Relaxed crystal structures

BeSi2O5 (P2/c), relaxed in r2SCAN:
{"group": "P2/a", "cell": {"a": 11.467, "b": 4.732, "c": 7.408, "beta": 112.59}, "sites": [["Be", "2e", 0.25, 0.2473, 0], ["Be", "2e", 0.25, 0.7472, 0], ["Si", "4g", 0.9911, 0.5604, 0.2817], ["Si", "4g", 0.1488, 0.0618, 0.2812], ["O", "2b", 0, 0.5, 0.5], ["O", "2f", 0.25, 1.0099, 0.5], ["O", "4g", 0.1023, 0.3869, 0.2472], ["O", "4g", 0.3501, 0.4978, 0.1237], ["O", "4g", 0.0221, 0.8868, 0.2546], ["O", "4g", 0.2097, -0.0032, 0.1221]]}

Cr2SiO5 (I41/amd), relaxed in r2SCAN:
{"group": "I4_1/amd", "origin": 2, "cell": {"a": 5.314, "c": 12.213}, "sites": [["Cr", "8c", 0, 0, 0], ["Si", "4b", 0, 0.25, 0.375], ["O", "4a", 0, 0.75, 0.125], ["O", "16h", 0, 0.4929, 0.696]]}

Cr2SiO5 (P-1), relaxed in r2SCAN:
{"group": "P-1", "cell": {"a": 7.325, "b": 8.098, "c": 5.722, "alpha": 90.8, "beta": 100.94, "gamma": 105.91}, "sites": [["Cr", "2i", 0.3229, 0.7052, 0.4572], ["Cr", "2i", 0.3052, 0.7015, 0.9524], ["Cr", "2i", 0.1004, 0.3846, 0.6426], ["Cr", "2i", 0.1024, 0.9151, 0.1566], ["Si", "2i", 0.2951, 0.0605, 0.7056], ["Si", "2i", 0.2915, 0.3348, 0.1883], ["O", "2i", 0.1101, 0.1585, 0.1335], ["O", "2i", 0.1184, 0.681, 0.1753], ["O", "2i", 0.2811, 0.4513, 0.9578], ["O", "2i", 0.2862, 0.9402, 0.9326], ["O", "2i", 0.1114, 0.1432, 0.6652], ["O", "2i", 0.1188, 0.6298, 0.6416], ["O", "2i", 0.2854, 0.4477, 0.4245], ["O", "2i", 0.29, 0.9447, 0.4676], ["O", "2i", 0.4921, 0.2762, 0.2391], ["O", "2i", 0.4926, 0.2226, 0.7548]]}

Al2SiO5 (I41/amd), relaxed in PBEsol:
{"group": "I4_1/amd", "origin": 2, "cell": {"a": 5.173, "c": 12.001}, "sites": [["Al", "8c", 0, 0, 0], ["Si", "4b", 0, 0.25, 0.375], ["O", "4a", 0, 0.75, 0.125], ["O", "16h", 0, 0.4859, 0.6974]]}

V2SiO5 (Fddd), relaxed in r2SCAN:
{"group": "Fddd", "origin": 2, "cell": {"a": 7.474, "b": 7.665, "c": 12.465}, "sites": [["V", "16c", 0, 0, 0], ["Si", "8b", 0.125, 0.125, 0.625], ["O", "8a", 0.125, 0.125, 0.125], ["O", "32h", 0.0031, 0.0003, 0.3041]]}
